Relaxed surfaces of ZrTaP (Pnma)

Miller indices refer to the conventional cell with roughly a = 6.9 Å, b = 3.6 Å, c = 8.3 Å. A slab's termination, or an adsorbate's site, needn't be the most stable one. Unless it was free, the lattice is the bulk crystal's, which may come from another functional.

A (101) slab (8 P, 8 Ta and 8 Zr atoms), relaxed in r2SCAN:
24
Lattice="3.5622 0 0 0 10.7809 0 0 0 24.3225" pbc="T T F"
P 0.891 8.473 7.528
Zr 2.672 10.504 7.736
Zr 0.891 5.49 8.04
Ta 2.672 2.985 8.456
P 0.891 1.226 9.028
Ta 2.672 7.597 9.093
P 2.672 5.161 9.994
Ta 0.891 9.592 9.975
Ta 0.891 3.413 10.509
Zr 2.672 0.942 11.099
Zr 0.891 6.599 11.469
P 2.672 8.683 11.533
P 0.891 2.098 12.79
Zr 2.672 4.182 12.853
Zr 0.891 9.839 13.224
Ta 2.672 7.368 13.813
Ta 2.672 1.189 14.347
P 0.891 5.62 14.329
Ta 0.891 3.184 15.229
P 2.672 9.555 15.295
Ta 0.891 7.796 15.867
Zr 2.672 5.29 16.282
Zr 0.891 0.277 16.587
P 2.672 2.308 16.794

A (101) slab with H added as an adsorbate (1 H, 16 P, 16 Ta and 16 Zr atoms), relaxed in r2SCAN with the first 24 atoms held:
49
Lattice="7.1245 0 0 0 10.7809 0 0 0 24.3225" pbc="T T F"
P 0.891 8.473 6.278
P 4.453 8.473 6.278
Zr 2.672 10.504 6.486
Zr 6.234 10.504 6.486
Zr 0.891 5.49 6.79
Zr 4.453 5.49 6.79
Ta 2.672 2.985 7.206
Ta 6.234 2.985 7.206
P 0.891 1.226 7.778
P 4.453 1.226 7.778
Ta 2.672 7.597 7.843
Ta 6.234 7.597 7.843
P 2.672 5.161 8.744
P 6.234 5.161 8.744
Ta 0.891 9.592 8.725
Ta 4.453 9.592 8.725
Ta 0.891 3.413 9.259
Ta 4.453 3.413 9.259
Zr 2.672 0.942 9.849
Zr 6.234 0.942 9.849
Zr 0.891 6.599 10.219
Zr 4.453 6.599 10.219
P 2.672 8.683 10.283
P 6.234 8.683 10.283
P 0.89 2.096 11.538
P 4.453 2.091 11.537
Zr 2.677 4.178 11.605
Zr 6.229 4.178 11.605
Zr 0.891 9.847 11.965
Zr 4.453 9.848 11.968
Ta 2.668 7.377 12.57
Ta 6.237 7.377 12.57
Ta 2.67 1.196 13.1
Ta 6.235 1.195 13.1
P 0.891 5.623 13.06
P 4.453 5.628 13.07
Ta 0.89 3.197 13.99
Ta 4.453 3.188 13.98
P 2.667 9.557 14.035
P 6.238 9.557 14.035
Ta 4.453 7.809 14.622
Ta 0.891 7.816 14.665
Zr 2.686 5.322 15.028
Zr 6.22 5.322 15.028
Zr 0.89 0.28 15.335
Zr 4.453 0.275 15.328
P 2.673 2.308 15.543
P 6.232 2.308 15.543
H 0.891 6.299 15.881

A (101) slab with H added as an adsorbate (1 H, 16 P, 16 Ta and 16 Zr atoms), relaxed in r2SCAN with the first 24 atoms held:
49
Lattice="7.1245 0 0 0 10.7809 0 0 0 24.3225" pbc="T T F"
P 0.891 8.473 6.278
P 4.453 8.473 6.278
Zr 2.672 10.504 6.486
Zr 6.234 10.504 6.486
Zr 0.891 5.49 6.79
Zr 4.453 5.49 6.79
Ta 2.672 2.985 7.206
Ta 6.234 2.985 7.206
P 0.891 1.226 7.778
P 4.453 1.226 7.778
Ta 2.672 7.597 7.843
Ta 6.234 7.597 7.843
P 2.672 5.161 8.744
P 6.234 5.161 8.744
Ta 0.891 9.592 8.725
Ta 4.453 9.592 8.725
Ta 0.891 3.413 9.259
Ta 4.453 3.413 9.259
Zr 2.672 0.942 9.849
Zr 6.234 0.942 9.849
Zr 0.891 6.599 10.219
Zr 4.453 6.599 10.219
P 2.672 8.683 10.283
P 6.234 8.683 10.283
P 0.891 2.1 11.541
P 4.453 2.104 11.54
Zr 2.673 4.186 11.603
Zr 6.233 4.186 11.603
Zr 0.891 9.836 11.969
Zr 4.453 9.841 11.963
Ta 2.671 7.372 12.568
Ta 6.234 7.372 12.568
Ta 2.664 1.194 13.091
Ta 6.241 1.194 13.091
P 0.891 5.649 13.091
P 4.453 5.622 13.082
Ta 0.891 3.202 13.978
Ta 4.453 3.181 13.984
P 2.688 9.549 14.007
P 6.218 9.549 14.007
Ta 4.453 7.803 14.615
Ta 0.891 7.852 14.753
Zr 2.673 5.302 15.046
Zr 6.232 5.302 15.046
Zr 4.453 0.266 15.306
Zr 0.891 0.168 15.368
P 2.648 2.277 15.533
P 6.257 2.277 15.533
H 0.891 9.073 16.211

A (101) slab with OH added as an adsorbate (1 H, 1 O, 16 P, 16 Ta and 16 Zr atoms), relaxed in r2SCAN with the first 24 atoms held:
50
Lattice="7.1245 0 0 0 10.7809 0 0 0 24.3225" pbc="T T F"
P 0.891 8.473 6.278
P 4.453 8.473 6.278
Zr 2.672 10.504 6.486
Zr 6.234 10.504 6.486
Zr 0.891 5.49 6.79
Zr 4.453 5.49 6.79
Ta 2.672 2.985 7.206
Ta 6.234 2.985 7.206
P 0.891 1.226 7.778
P 4.453 1.226 7.778
Ta 2.672 7.597 7.843
Ta 6.234 7.597 7.843
P 2.672 5.161 8.744
P 6.234 5.161 8.744
Ta 0.891 9.592 8.725
Ta 4.453 9.592 8.725
Ta 0.891 3.413 9.259
Ta 4.453 3.413 9.259
Zr 2.672 0.942 9.849
Zr 6.234 0.942 9.849
Zr 0.891 6.599 10.219
Zr 4.453 6.599 10.219
P 2.672 8.683 10.283
P 6.234 8.683 10.283
P 0.892 2.103 11.542
P 4.451 2.108 11.535
Zr 2.672 4.184 11.602
Zr 6.234 4.187 11.602
Zr 0.893 9.832 11.984
Zr 4.451 9.842 11.96
Ta 2.668 7.373 12.567
Ta 6.238 7.369 12.565
Ta 2.669 1.194 13.087
Ta 6.233 1.199 13.079
P 4.452 5.623 13.079
P 0.893 5.65 13.092
Ta 0.892 3.2 13.982
Ta 4.453 3.177 13.985
P 2.688 9.545 14.013
P 6.212 9.548 13.993
Ta 4.459 7.801 14.612
Ta 0.894 7.825 14.788
Zr 2.675 5.304 15.045
Zr 6.234 5.306 15.041
Zr 4.459 0.264 15.284
Zr 0.881 0.152 15.391
P 2.642 2.266 15.534
P 6.265 2.265 15.527
O 0.89 9.062 16.541
H 0.15 8.809 17.103

A (101) slab with OH added as an adsorbate (1 H, 1 O, 16 P, 16 Ta and 16 Zr atoms), relaxed in r2SCAN with the first 24 atoms held:
50
Lattice="7.1245 0 0 0 10.7809 0 0 0 24.3225" pbc="T T F"
P 0.891 8.473 6.278
P 4.453 8.473 6.278
Zr 2.672 10.504 6.486
Zr 6.234 10.504 6.486
Zr 0.891 5.49 6.79
Zr 4.453 5.49 6.79
Ta 2.672 2.985 7.206
Ta 6.234 2.985 7.206
P 0.891 1.226 7.778
P 4.453 1.226 7.778
Ta 2.672 7.597 7.843
Ta 6.234 7.597 7.843
P 2.672 5.161 8.744
P 6.234 5.161 8.744
Ta 0.891 9.592 8.725
Ta 4.453 9.592 8.725
Ta 0.891 3.413 9.259
Ta 4.453 3.413 9.259
Zr 2.672 0.942 9.849
Zr 6.234 0.942 9.849
Zr 0.891 6.599 10.219
Zr 4.453 6.599 10.219
P 2.672 8.683 10.283
P 6.234 8.683 10.283
P 0.891 2.086 11.53
P 4.453 2.095 11.535
Zr 2.672 4.175 11.6
Zr 6.234 4.175 11.6
Zr 0.891 9.847 11.957
Zr 4.453 9.845 11.961
Ta 2.66 7.377 12.582
Ta 6.245 7.377 12.582
Ta 2.675 1.198 13.092
Ta 6.231 1.198 13.092
P 0.89 5.612 13.056
P 4.453 5.626 13.069
Ta 0.891 3.179 13.973
Ta 4.453 3.176 13.981
P 2.673 9.565 14.009
P 6.233 9.566 14.009
Ta 4.453 7.818 14.61
Ta 0.889 7.906 14.716
Zr 2.675 5.319 15.034
Zr 6.23 5.319 15.034
Zr 0.891 0.235 15.34
Zr 4.453 0.253 15.328
P 2.668 2.297 15.543
P 6.238 2.297 15.543
O 0.892 6.247 16.193
H 0.893 6.568 17.101
